Relaxed structures: amorphous SiO2/HfO2 with an oxide layer of 75% C and 25% Sc

Each slab has the added oxide between SiO2 below and HfO2 above. Learned potentials melted, quenched and relaxed it. DFT then relaxed only its middle, for up to 12 steps.

A slab (C6Hf24O111Sc2Si24), relaxed in r2SCAN:
167
Lattice="10.5 0 0 0 10.5 0 0 0 30" pbc="T T F"
O 8.274 3.358 5.21
O 6.327 1.685 5.292
O 5.627 4.313 5.526
O 10.084 5.055 5.62
O 4.597 10.316 5.652
O 1.891 0.118 5.75
Si 6.782 3.162 5.782
O 0.167 2.249 5.925
Si 9.652 3.538 6.066
O 1.067 7.062 6.072
O 9.02 7.674 6.092
O 9.786 10.264 6.051
Si 5.993 0.391 6.219
O 7.184 9.766 6.154
O 3.271 8.268 6.291
O 3.303 5.57 6.367
Si 10.114 6.482 6.43
Si 3.222 9.884 6.372
Si 0.534 0.724 6.454
Si 8.67 9.215 6.582
Si 4.653 4.762 6.791
Si 2.508 6.942 6.784
O 6.888 3.154 7.41
O 4.352 3.371 7.628
O 9.363 3.619 7.649
O 5.704 0.952 7.743
O 5.41 5.811 7.757
O 3.261 10.345 7.924
O 9.987 6.098 8.022
O 0.81 0.624 8.084
Si 5.638 2.513 8.216
O 8.748 9.251 8.204
O 2.224 7.022 8.376
Si 9.175 4.836 8.688
O 6.569 7.898 8.702
Si 2.168 0.381 8.973
O 7.698 5.417 8.952
Si 6.348 6.304 8.957
Si 7.684 8.889 9.351
O 2.572 1.79 9.693
O 5.813 2.795 9.779
Si 1.878 6.683 9.894
O 9.739 4.177 10.049
O 7.107 10.264 9.992
O 1.678 5.079 10.102
O 2.263 9.805 10.218
O 5.643 6.123 10.395
O 8.314 8.022 10.563
O 0.58 7.342 10.656
O 3.149 7.136 10.767
Si 0.519 4.37 11.004
O 4.796 10.169 11.108
Si 2.584 2.215 11.27
Si 5.581 2.88 11.383
Si 6.359 10.475 11.421
Si 3.239 10.012 11.537
O 1.226 3.038 11.6
O 3.97 2.978 11.613
O 6.362 1.537 11.934
Si 5.809 5.854 11.979
O 6.122 4.244 12.098
O 9.836 0.461 12.171
O 2.643 0.877 12.195
O 10.449 5.303 12.205
Si 0.262 6.902 12.214
Si 7.997 8.014 12.154
Si 3.173 7.271 12.381
O 7.139 9.412 12.433
O 7.063 6.732 12.54
O 3.283 8.864 12.664
O 4.458 6.349 12.785
O 9.493 7.751 12.801
C 9.53 1.188 13.027
O 1.7 6.941 13.012
O 9.22 1.913 13.878
O 4.787 1.549 14.453
C 3.772 2.074 14.67
O 2.76 2.601 14.874
O 5.867 4.765 15.114
C 6.924 4.599 15.532
O 8.343 9.343 15.538
O 6.062 9.373 15.725
C 7.243 9.831 15.847
O 8.014 4.416 15.928
O 3.459 0.057 16.617
O 7.286 0.494 16.561
O 5.272 2.413 17.058
Hf 5.28 0.226 17.242
O 0.168 1.341 17.179
O 0.636 5.942 17.277
O 0.281 9.166 17.45
Sc 9.174 10.433 17.366
Hf 1.729 0.095 17.528
Sc 9.123 5.543 17.634
O 7.689 6.795 17.6
C 1.696 5.534 17.89
O 2.765 6.213 17.88
C 5.342 2.627 18.322
O 1.631 4.423 18.603
O 5.421 3.775 18.825
O 9.107 3.923 18.824
O 5.553 9.435 18.798
O 8.876 1.16 18.961
O 1.888 1.383 19.043
O 5.337 1.511 19.009
O 8.714 9.101 18.994
Hf 10.473 2.311 19.148
O 2.149 9.255 19.095
O 5.244 6.713 19.165
Hf 7.043 7.673 19.263
Hf 0.152 8.07 19.263
O 9.447 6.465 19.508
Hf 3.476 7.553 19.604
O 1.556 6.792 20.041
Hf 8.733 4.825 20.644
Hf 5.414 4.97 20.583
O 7.164 6.154 20.608
Hf 5.446 0.027 20.708
Hf 2.039 0.103 20.733
Hf 2.085 4.874 20.694
Hf 8.734 10.447 20.66
O 0.101 1.087 20.798
O 3.717 0.957 21.05
O 7.12 0.973 21.014
O 3.66 3.711 21.048
O 0.202 3.853 20.962
O 3.711 6.133 20.986
O 7.11 8.908 21.039
O 0.091 8.989 21.001
O 7.113 3.745 21.107
O 3.739 8.901 21.073
O 1.908 4.824 22.742
O 5.409 4.829 22.743
O 8.9 4.829 22.744
O 1.907 10.073 22.737
O 5.408 10.077 22.739
O 8.899 10.078 22.738
O 1.911 2.298 22.933
O 5.412 2.3 22.939
O 8.91 2.302 22.936
O 1.91 7.547 22.935
O 5.41 7.55 22.939
O 8.909 7.55 22.937
Hf 0.161 3.413 23.225
Hf 3.661 3.414 23.224
Hf 7.16 3.418 23.227
Hf 0.161 8.662 23.221
Hf 3.662 8.663 23.222
Hf 7.16 8.667 23.224
Hf 1.911 0.826 24.32
Hf 5.411 0.827 24.324
Hf 8.909 0.828 24.323
Hf 1.91 6.077 24.325
Hf 5.411 6.078 24.328
Hf 8.909 6.079 24.328
O 0.162 1.974 24.749
O 0.159 4.783 24.696
O 3.66 4.782 24.698
O 7.158 4.785 24.706
O 0.158 10.032 24.69
O 3.659 10.032 24.693
O 7.158 10.034 24.7
O 3.66 1.973 24.75
O 7.161 1.975 24.751
O 0.161 7.225 24.75
O 3.66 7.225 24.752
O 7.161 7.226 24.753

A slab (C6Hf24O111Sc2Si24), relaxed in r2SCAN:
167
Lattice="10.5 0 0 0 10.5 0 0 0 30" pbc="T T F"
O 10.432 10.447 5.086
O 2.629 0.649 5.186
O 0.204 5.222 5.184
O 7.85 9.579 5.209
O 2.8 4.302 5.303
O 0.784 2.546 5.364
O 5.471 4.987 5.415
O 8.093 5.905 5.375
O 9.876 7.841 5.537
O 6.049 7.687 5.568
O 5.212 10.276 5.582
Si 1.084 0.961 5.667
Si 1.238 4.073 5.765
Si 9.383 9.387 5.779
O 4.524 2.376 5.899
Si 6.55 6.152 5.882
Si 9.622 6.257 5.884
Si 4.257 4.004 5.998
Si 6.425 9.243 5.966
Si 4.026 0.804 6.055
O 1.032 0.646 7.255
O 1.184 4.244 7.377
O 9.28 9.691 7.384
O 6.723 6.075 7.476
O 9.85 6.064 7.503
O 3.598 0.367 7.588
O 4.113 4.438 7.556
O 6.734 9.429 7.569
Si 8.024 10.09 8.332
Si 2.177 0.593 8.377
O 7.815 1.216 8.423
Si 0.467 5.274 8.397
O 5.628 2.714 8.702
O 2.243 2.047 9.047
Si 4.685 3.997 8.99
O 1.64 6.249 9.034
Si 6.387 6.348 8.993
O 5.362 7.585 9.186
Si 6.911 2.076 9.476
O 10.302 4.526 9.638
O 5.677 5.068 9.612
O 1.725 10.082 9.556
O 7.911 9.527 9.856
O 7.675 6.605 10.003
O 3.54 3.901 10.124
O 7.814 3.165 10.249
Si 2.585 2.652 10.494
O 6.364 1.033 10.62
Si 1.918 6.735 10.572
Si 4.973 7.715 10.761
O 3.46 7.19 10.917
O 0.981 8.001 10.858
Si 1.259 9.558 11.036
Si 6.865 10.038 11.007
Si 0.311 4.384 11.179
O 5.481 9.202 11.2
O 1.238 3.058 11.27
C 7.384 6.777 11.322
O 3.422 1.615 11.385
O 1.329 5.591 11.56
O 6.046 6.76 11.596
O 10.396 10.131 11.688
Si 8.307 3.156 11.821
O 9.462 4.286 12.048
O 9.143 1.787 12.065
O 2.489 9.796 12.065
O 8.222 6.926 12.152
O 7.72 10.174 12.395
Si 9.263 0.294 12.618
Si 3.074 0.677 12.674
O 7.039 3.171 12.777
O 4.437 0.6 13.558
O 2.066 1.385 13.699
Sc 6.169 1.645 13.657
O 2.468 7.375 13.848
O 9.559 0.229 14.216
C 1.357 7.346 14.197
O 6.09 8.09 14.257
O 0.246 7.336 14.544
O 5.145 2.845 14.941
Sc 3.316 1.908 15.125
O 7.244 1.074 15.163
C 5.447 8.406 15.169
O 7.962 4.475 15.377
Si 8.709 0.568 15.577
O 2.342 3.55 15.676
O 10.094 4.615 15.966
C 8.896 5.067 15.999
O 4.814 8.737 16.088
Hf 6.13 3.94 16.216
O 5.083 5.523 16.269
O 9.33 1.823 16.492
O 2.372 6.462 16.616
O 8.643 9.77 16.574
O 1.547 1.183 16.691
Hf 0.757 3.123 16.667
O 8.65 6.1 16.722
O 3.711 0.765 16.913
C 2.557 0.711 17.385
C 2.409 7.268 17.579
Hf 3.745 5.12 17.675
O 4.974 3.492 17.847
O 1.37 7.879 18.006
O 7.488 4.014 18.129
O 1.952 4.08 18.124
O 6.889 0.596 18.248
O 3.529 7.304 18.261
Hf 8.035 9.369 18.404
O 2.291 0.203 18.527
Hf 8.365 2.085 18.454
O 6.765 7.632 18.48
O 10.244 2.817 18.697
Hf 8.191 6.055 18.74
O 9.435 0.311 19.142
O 9.259 7.871 19.137
O 4.742 5.539 19.437
O 9.99 5.502 19.462
Hf 5.186 7.612 19.708
Hf 0.774 0.494 19.83
Hf 0.886 4.053 19.82
Hf 0.569 7.343 19.806
O 4.59 9.459 19.803
Hf 5.858 3.789 19.862
Hf 5.71 0.604 19.985
O 7.289 2.277 20.15
O 4.657 2.251 20.199
O 1.888 5.834 20.254
O 1.661 2.203 20.392
O 7.298 5.575 20.441
O 1.346 9.156 20.426
O 7.215 9.55 20.389
O 5.721 7.541 21.718
O 0.607 4.071 21.924
O 5.765 4.197 21.938
O 0.555 0.457 21.987
O 0.514 7.332 21.966
O 5.902 0.526 22.116
O 3.167 4.03 22.118
O 3.09 7.492 22.059
O 3.107 0.374 22.204
Hf 2.267 2.237 22.346
O 8.362 3.73 22.408
Hf 2.06 5.692 22.364
Hf 1.978 9.188 22.428
Hf 7.093 9.187 22.352
Hf 7.303 5.557 22.535
O 8.338 7.582 22.579
O 8.413 0.098 23.004
Hf 7.214 2.035 23.494
Hf 4.577 7.465 23.473
Hf 9.941 3.916 23.592
Hf 4.696 4.165 23.627
Hf 9.999 7.257 23.63
Hf 4.629 0.278 23.726
Hf 10.174 0.578 23.725
O 3.853 2.242 23.796
O 0.937 2.241 23.871
O 0.747 5.668 23.934
O 5.925 5.994 23.909
O 5.872 9.001 23.922
O 3.433 5.782 23.962
O 3.322 9.125 24.035
O 8.807 5.608 24.053
O 0.345 9.153 24.078
O 9.024 2.188 24.434
O 6.385 3.521 24.413
O 6.154 0.969 24.733

A slab (C6Hf24O111Sc2Si24), relaxed in r2SCAN:
167
Lattice="10.5 0 0 0 10.5 0 0 0 30" pbc="T T F"
O 8.019 7.15 5.204
O 6.321 9.27 5.31
O 5.318 6.712 5.456
O 4.869 4.063 5.597
O 8.17 0.663 5.66
O 5.598 1.404 5.832
Si 6.573 7.713 5.782
O 0.346 6.641 5.851
O 3.066 2.214 6.01
Si 6.651 0.181 6.096
O 2.818 5.676 6.103
O 0.367 1.914 6.248
Si 4.449 5.534 6.197
Si 9.285 6.987 6.243
Si 4.62 2.615 6.329
O 8.524 3.012 6.429
Si 9.27 1.555 6.525
O 1.88 10.378 6.575
Si 1.857 1.486 6.807
Si 1.638 6.504 6.853
O 9.398 8.479 6.895
O 8.886 5.684 7.125
O 2.342 7.92 7.173
O 6.735 7.722 7.402
Si 8.494 4.187 7.541
O 6.513 10.289 7.695
O 9.37 0.597 7.848
O 4.791 5.529 7.792
Si 1.972 9.331 7.808
O 4.869 2.918 7.931
O 7.057 4.287 8.242
Si 9.541 9.507 8.151
O 1.124 5.967 8.32
O 2.27 1.735 8.395
Si 6.81 8.898 8.512
O 9.59 3.572 8.569
Si 5.484 4.293 8.586
O 0.569 9.319 8.644
O 3.149 9.835 8.8
O 8.319 9.047 9.142
Si 2.946 0.772 9.507
O 5.665 8.552 9.547
Si 0.983 6.02 9.928
O 4.386 1.117 10.139
O 5.305 4.623 10.147
Si 9.652 3.732 10.232
O 10.079 5.322 10.383
O 2.246 5.207 10.574
O 1.101 7.517 10.587
O 1.907 0.608 10.723
O 8.262 3.229 10.914
O 0.283 2.932 11.093
Si 5.219 8.352 11.068
O 3.624 8.114 11.195
Si 4.994 0.778 11.616
Si 5.563 5.373 11.567
O 5.933 6.965 11.553
O 6.06 1.954 11.806
Si 2.129 7.924 11.794
O 5.623 9.766 11.773
Si 7.227 3.032 12.181
Si 2.636 5.19 12.155
Si 2.152 0.354 12.297
O 6.679 4.559 12.369
O 4.213 5.201 12.425
O 8.555 8.803 12.383
O 3.708 0.733 12.637
O 1.764 9.29 12.59
Si 0.775 2.898 12.661
O 2.096 3.841 12.809
O 2.097 6.614 12.784
C 9.024 7.891 12.922
O 1.19 1.372 13.078
O 9.496 6.97 13.456
O 7.72 2.539 13.602
O 10.265 3.44 13.754
O 9.405 0.623 14.986
Sc 9.018 2.683 14.972
O 3.301 5.187 15.308
C 4.41 4.928 15.444
O 1.335 7.778 15.407
C 1.004 6.684 15.489
O 5.544 4.671 15.573
O 0.68 5.559 15.592
O 8.981 9.027 15.652
C 9.311 10.268 15.873
O 3.18 0.22 16.133
O 8.509 4.347 16.121
O 6.039 9.361 16.148
C 5.209 8.574 16.357
C 3.396 1.311 16.466
O 4.383 7.783 16.545
O 3.608 2.414 16.771
O 9.496 0.03 17.148
O 0.01 2.742 17.138
O 6.844 2.252 17.288
Sc 6.89 4.168 17.304
Hf 10.019 4.659 17.386
O 7.247 6.914 17.634
Hf 8.669 8.335 17.587
O 9.933 6.729 17.689
Hf 10.395 1.409 18.596
O 7.534 9.601 18.71
Hf 6.697 1.07 18.84
O 8.486 4.442 18.806
O 5.555 4.84 18.776
O 1.014 5.06 18.846
O 4.975 0.156 18.934
O 1.481 0.381 18.888
O 10.054 8.855 19.151
Hf 6.697 6.441 19.497
O 8.599 1.392 19.61
Hf 0.019 6.742 19.671
O 3.231 2.908 20.005
O 5.308 7.676 19.961
O 1.649 7.664 20.141
O 0.011 2.804 20.151
O 8.419 7.385 20.21
O 6.51 2.602 20.253
Hf 1.436 9.59 20.393
Hf 4.853 3.92 20.485
Hf 1.665 4.027 20.503
Hf 8.55 9.418 20.521
Hf 4.972 9.498 20.505
Hf 8.458 3.401 20.566
O 6.858 5.053 21.043
O 6.748 10.342 21.04
O 3.306 5.189 21.078
O 10.263 5.275 21.075
O 3.213 10.23 21.066
O 10.232 10.407 21.108
O 1.508 3.938 22.689
O 5.003 3.939 22.692
O 8.513 3.941 22.692
O 1.503 9.189 22.684
O 5.013 9.19 22.685
O 8.508 9.191 22.685
O 1.512 1.217 22.873
O 5.006 1.218 22.878
O 8.509 1.217 22.878
O 1.509 6.463 22.882
O 5.008 6.465 22.88
O 8.506 6.466 22.88
Hf 3.258 0.099 23.163
Hf 6.758 0.1 23.166
Hf 10.26 0.098 23.165
Hf 3.258 5.346 23.175
Hf 6.757 5.349 23.172
Hf 10.257 5.347 23.175
Hf 1.51 2.681 24.271
Hf 5.007 2.682 24.273
Hf 8.511 2.682 24.271
Hf 1.508 7.933 24.269
Hf 5.009 7.934 24.269
Hf 8.508 7.937 24.27
O 3.254 3.973 24.648
O 6.758 3.976 24.643
O 10.262 3.975 24.649
O 3.256 9.223 24.631
O 6.76 9.229 24.641
O 10.257 9.227 24.64
O 3.258 1.529 24.698
O 6.758 1.535 24.694
O 10.262 1.532 24.691
O 3.26 6.783 24.701
O 6.756 6.786 24.698
O 10.256 6.785 24.697

A slab (C6Hf24O111Sc2Si24), relaxed in r2SCAN:
167
Lattice="10.5 0 0 0 10.5 0 0 0 30" pbc="T T F"
O 5.676 0.878 5.183
O 5.989 3.707 5.315
O 4.788 8.552 5.399
O 7.83 5.786 5.591
O 5.156 6.067 5.946
O -0.001 6.681 6.038
Si 5.198 10.013 6.002
Si 5.959 2.256 6.065
Si 6.423 5.077 6.091
O 2.629 6.923 6.077
Si 4.192 7.309 6.305
Si 8.938 6.659 6.445
O 8.448 8.192 6.439
O 2.158 2.069 6.46
O 1.403 4.589 6.455
O 8.978 0.225 6.673
O 7.445 2.252 6.689
O 3.774 10.405 6.671
Si 1.363 6.176 6.778
O 10.113 2.678 6.981
O 6.44 9.789 7.023
Si 1.163 3.161 7.141
O 4.737 2.256 7.165
Si 8.029 9.513 7.231
Si 3.377 1.341 7.255
Si 8.837 1.728 7.286
O 6.666 4.734 7.685
O 4.245 7.67 7.903
O 8.926 6.031 7.956
O 1.363 6.406 8.406
O 6.693 7.176 8.526
Si 7.486 5.762 8.639
O 1.645 3.34 8.697
O 2.813 1.052 8.753
O 8.263 9.516 8.842
O 8.643 1.626 8.893
Si 5.213 7.354 9.143
O 4.797 5.812 9.546
Si 8.86 0.244 9.694
Si 2.528 2.351 9.684
O 10.436 0.231 9.983
O 3.828 3.241 10.017
Si 1.321 6.243 10.038
O 7.87 5.579 10.187
O 5.089 8.312 10.433
Si 4.052 4.777 10.555
O 2.509 5.353 10.674
O 10.457 5.49 10.696
O 1.348 7.722 10.719
O 1.85 1.726 11.019
O 8.072 0.193 11.089
Si 8.973 6.151 11.267
Si 0.518 0.823 11.401
O 9.444 7.691 11.611
O 4.915 4.667 11.87
Si 5.571 8.167 12.003
Si 0.476 8.271 11.99
O 6.286 1.916 12.134
O 10.11 1.935 12.123
Si 7.006 0.384 12.22
O 6.716 7.072 12.178
O 0.653 9.886 12.194
O 6.057 9.672 12.428
Sc 10.259 3.894 12.453
O 8.661 5.152 12.498
Sc 6.386 5.24 12.986
O 4.357 7.899 13.041
C 6.989 2.215 13.237
O 0.942 7.591 13.377
O 3.342 0.695 13.522
O 7.633 1.11 13.616
O 7.052 3.301 13.772
O 0.323 4.361 14.141
C 3.111 1.626 14.166
O 5.164 5.761 14.383
Si 4.465 7.177 14.515
O 2.884 2.587 14.787
Si 1.397 7.556 14.946
O 2.966 7.222 15.107
O 5.438 8.133 15.499
O 1.197 9.117 15.451
O 5.581 1.363 15.62
Si 0.002 4.898 15.657
O 0.541 6.46 15.729
O 8.928 4.92 16.009
C 5.916 2.362 16.094
O 1.491 0.676 16.162
C 6.359 7.73 16.379
C 0.937 10.049 16.355
O 6.319 3.381 16.488
O 0.831 3.901 16.618
O 6.566 6.504 16.553
O 7.007 8.623 16.984
Hf 1.948 2.463 17.332
O 0.136 9.788 17.286
O 3.873 2.629 17.462
Hf 7.71 5.027 17.588
O 2.753 6.147 18.336
O 8.351 3.361 18.38
C 3.353 7.298 18.369
O 2.61 8.369 18.405
O 4.612 7.37 18.473
O 8.905 6.027 18.72
O 5.378 10.199 18.707
O 8.183 0.589 18.763
O 1.311 1.229 18.797
O 5.73 4.946 18.835
Hf 7.122 9.355 18.992
O 2.139 3.668 19.101
Hf 10.032 0.106 19.191
Hf 4.424 3.388 19.215
O 9.11 8.742 19.478
O 6.048 2.293 19.81
Hf 8.05 2.718 20.113
Hf 1.958 5.528 20.221
O 6.939 7.419 20.155
O 9.955 1.853 20.345
Hf 5.293 6.296 20.293
Hf 5.101 0.566 20.404
O 3.515 1.954 20.425
Hf 9.001 6.968 20.369
O 0.624 7.066 20.372
Hf 2.09 8.634 20.393
Hf 1.45 2.344 20.573
O 3.372 7.091 20.714
O 3.838 4.665 20.792
O 0.536 9.849 20.804
O 0.51 4.257 20.902
O 7.404 4.456 20.902
O 3.597 9.792 20.922
O 6.873 10.051 20.878
O 1.933 0.685 22.495
O 5.433 0.689 22.495
O 8.926 0.69 22.496
O 1.935 5.935 22.494
O 5.432 5.938 22.494
O 8.926 5.939 22.494
O 1.938 3.409 22.686
O 5.438 3.412 22.691
O 8.938 3.414 22.692
O 1.939 8.66 22.687
O 5.439 8.662 22.692
O 8.937 8.664 22.692
Hf 0.188 4.526 22.978
Hf 3.688 4.527 22.978
Hf 7.186 4.529 22.981
Hf 0.189 9.776 22.979
Hf 3.689 9.776 22.98
Hf 7.187 9.779 22.983
Hf 1.938 1.94 24.078
Hf 5.438 1.941 24.081
Hf 8.937 1.943 24.081
Hf 1.938 7.189 24.077
Hf 5.438 7.189 24.08
Hf 8.937 7.192 24.079
O 0.185 0.647 24.448
O 0.185 5.897 24.446
O 3.688 5.896 24.45
O 3.688 0.647 24.451
O 7.183 0.65 24.455
O 0.19 3.088 24.505
O 3.686 3.088 24.505
O 7.189 3.091 24.507
O 7.183 5.899 24.453
O 0.19 8.337 24.504
O 3.687 8.338 24.506
O 7.189 8.341 24.507

A slab (C6Hf24O111Sc2Si24), relaxed in r2SCAN:
167
Lattice="10.5 0 0 0 10.5 0 0 0 30" pbc="T T F"
O 0.797 4.043 5.343
O 8.543 4.627 5.319
O 10.306 6.548 5.341
O 1.223 1.496 5.351
O 3.434 2.932 5.635
O 5.775 4.204 5.58
O 0.224 9.252 5.679
Si 10.056 5 5.824
Si 1.808 2.898 5.96
Si 1.114 0.074 6.132
Si 7.151 4.893 6.144
O 6.842 6.506 6.176
O 2.092 7.518 6.172
Si 0.482 7.724 6.224
O 2.669 10.062 6.185
Si 4.738 3.371 6.538
O 4.549 8.046 6.481
Si 3.081 8.616 6.819
Si 5.918 7.465 7.113
O 5.706 2.26 7.308
O 0.391 0.531 7.5
O 10.038 4.964 7.455
O 1.788 3.089 7.597
O 7.397 4.171 7.59
O 6.677 8.809 7.594
O 8.363 1.619 7.685
O 4.088 4.281 7.734
O 0.072 7.45 7.799
Si 7.131 2.637 8.075
Si 9.507 0.617 8.307
O 5.611 6.534 8.405
O 2.691 8.867 8.385
O 8.942 9.605 8.412
Si 2.647 4.184 8.469
O 1.87 5.605 8.459
Si 0.286 5.98 8.48
Si 7.537 9.067 8.94
O 4.43 10.214 9.586
O 6.966 2.665 9.676
Si 2.904 9.699 9.713
O 9.822 1.27 9.755
O 7.507 7.666 9.751
O 2.946 3.598 9.92
Si 6.289 6.598 9.935
O 10.213 5.866 9.953
O 6.927 10.092 10.039
O 2.062 0.487 10.274
O 4.95 6.955 10.813
Si 5.507 10.335 10.77
O 7.047 5.508 10.902
O 2.703 8.594 10.88
O 9.62 3.591 11.133
Si 9.636 1.967 11.193
Si 6.783 2.311 11.246
Si 10.344 5.051 11.344
O 5.562 1.286 11.412
Si 2.722 3.853 11.489
O 1.336 4.586 11.709
Si 1.932 0.995 11.835
O 8.168 1.635 11.807
O 9.664 8.991 11.892
O 4.984 9.419 12.015
O 0.352 1.331 12.106
O 2.748 2.365 12.15
O 3.753 4.937 12.059
O 6.248 3.504 12.158
Si 4.434 6.379 12.251
Si 3.433 8.977 12.271
Si 6.812 4.982 12.474
O 9.935 6.031 12.523
O 2.557 10.28 12.79
C 10.152 9.02 12.936
O 3.532 7.534 13.032
O 5.736 6.031 13.128
O 7.845 4.78 13.659
O 0.158 9.091 13.991
Sc 9.477 5.543 14.348
O 3.37 5.223 14.833
O 0.572 4.365 15.068
O 10.44 1.544 15.349
C 2.705 5.973 15.401
O 4.211 1.984 15.552
O 9.574 7.015 15.567
O 6.291 7.379 15.683
C 9.908 0.652 15.837
C 4.709 0.977 15.821
O 2.07 6.741 16.021
C 6.028 6.323 16.056
O 5.226 10.463 16.083
C 0.388 4.16 16.299
Sc 0.311 8.267 16.295
O 9.304 10.242 16.285
O 5.736 5.251 16.443
O 1.756 9.625 16.654
O 9.673 4.188 16.777
O 1.391 3.927 17.073
O 10.268 8.456 18.205
O 3.879 0.882 18.438
O 7.248 3.652 18.436
O 3.982 8.873 18.41
Hf 2.246 10.072 18.449
O 0.283 0.65 18.54
O 7.347 0.847 18.5
O 3.904 3.652 18.485
O 3.835 6.141 18.477
O 7.302 6.145 18.481
O 7.285 8.87 18.469
Hf 8.924 4.899 18.628
O 0.343 5.836 18.573
Hf 2.22 4.874 18.745
Hf 5.576 4.793 18.85
Hf 5.603 10.041 18.843
Hf 8.991 9.982 18.864
O 9.318 3.29 19.787
O 1.94 8.559 19.847
Hf 7.356 2.236 19.928
O 1.893 3.309 19.948
Hf 0.252 7.372 19.949
Hf 3.821 2.206 19.953
Hf 3.795 7.518 19.954
Hf 7.301 7.484 20.011
Hf 0.364 1.965 20.055
O 5.596 3.335 20.285
O 5.569 8.626 20.315
O 2.132 0.82 20.437
O 5.571 0.833 20.426
O 9.023 6.049 20.413
O 5.568 6.084 20.441
O 9.057 8.627 20.361
O 9.045 0.825 20.478
O 2.104 6.09 20.452
O 0.311 1.974 22.113
O 3.818 1.971 22.108
O 7.323 1.971 22.108
O 0.321 7.226 22.122
O 3.827 7.226 22.113
O 7.322 7.224 22.117
O 0.319 4.7 22.311
O 3.822 4.697 22.299
O 7.321 4.696 22.308
O 0.317 9.946 22.314
O 3.817 9.945 22.307
O 7.321 9.943 22.309
Hf 2.067 0.563 22.596
Hf 5.57 0.559 22.59
Hf 9.067 0.563 22.597
Hf 2.072 5.816 22.597
Hf 5.572 5.815 22.596
Hf 9.069 5.816 22.603
Hf 0.317 3.228 23.698
Hf 3.82 3.228 23.69
Hf 7.318 3.223 23.694
Hf 0.319 8.479 23.707
Hf 3.82 8.477 23.7
Hf 7.319 8.476 23.704
O 2.067 1.936 24.064
O 5.57 1.932 24.059
O 9.065 1.933 24.07
O 2.072 4.376 24.119
O 5.566 4.374 24.12
O 9.067 4.375 24.127
O 2.078 7.184 24.072
O 5.57 7.181 24.073
O 9.068 7.183 24.079
O 2.069 9.627 24.128
O 5.569 9.625 24.123
O 9.067 9.627 24.131
